Relaxed structures: Fm-3m Cu(111) on P-3m1 CaI2(0001)

3 cells of Cu(111) on 1 of CaI2(0001), with [11-2] along [11-20]; the film is strained by +2.3% and +2.3% in the plane and −1.5% along its normal. The learned potential PET-MAD placed the film on the substrate, for up to three pairs of terminations. DFT then relaxed up to 6 Å on each side of the interface, with the rest of the substrate held and the rest of the film rigid, and the same atoms of each slab alone.

The interface (3 Ca, 18 Cu and 6 I atoms), relaxed in r2SCAN+rVV10:
27
Lattice="4.4726 0 0 -2.2363 3.8734 0 0 0 44.8" pbc="T T F"
I 2.234 1.289 7.178
Ca 2.233 3.868 8.944
I -0.001 2.583 10.721
I 2.236 1.291 14.186
Ca 0 0 15.965
I 0 2.582 17.744
I 2.236 1.27 21.077
Ca 2.236 3.853 22.836
I 0 2.561 24.605
Cu -0.002 2.575 27.598
Cu 2.235 1.284 27.653
Cu 2.235 3.865 27.652
Cu -0.735 1.298 29.622
Cu 1.487 2.581 29.622
Cu -0.736 3.864 29.621
Cu 0.754 1.285 31.633
Cu -1.488 2.579 31.633
Cu 0.753 3.873 31.632
Cu 2.242 1.286 33.649
Cu 0.005 2.577 33.649
Cu -2.231 3.868 33.649
Cu 3.73 1.28 35.653
Cu 1.493 2.571 35.653
Cu -0.743 3.862 35.653
Cu 0.748 1.28 37.645
Cu 2.985 2.572 37.645
Cu 0.749 3.863 37.645

The slab of P-3m1 CaI2(0001) alone (3 Ca and 6 I atoms), relaxed in r2SCAN+rVV10:
9
Lattice="4.4726 0 0 -2.2363 3.8734 0 0 0 30.72" pbc="T T F"
I 2.234 1.289 6.581
Ca 2.233 3.868 8.347
I -0.001 2.583 10.124
I 2.236 1.291 13.588
Ca 0 0 15.368
I 0 2.582 17.147
I 2.236 1.288 20.595
Ca 2.237 3.871 22.374
I 0.001 2.583 24.139

The strained slab of Fm-3m Cu(111) alone (18 Cu atoms), relaxed in r2SCAN+rVV10:
18
Lattice="4.4726 0 0 -2.2363 3.8734 0 0 0 23.04" pbc="T T F"
Cu 2.242 1.286 6.523
Cu 0.006 2.577 6.523
Cu -2.23 3.868 6.523
Cu -0.74 1.285 8.515
Cu 1.497 2.576 8.515
Cu -0.74 3.868 8.515
Cu 0.752 1.285 10.517
Cu -1.484 2.577 10.517
Cu 0.752 3.868 10.517
Cu 2.245 1.286 12.521
Cu 0.009 2.578 12.521
Cu -2.227 3.869 12.521
Cu -0.739 1.28 14.524
Cu 1.497 2.571 14.524
Cu -0.739 3.863 14.524
Cu 0.752 1.281 16.517
Cu -1.484 2.572 16.517
Cu 0.752 3.864 16.517
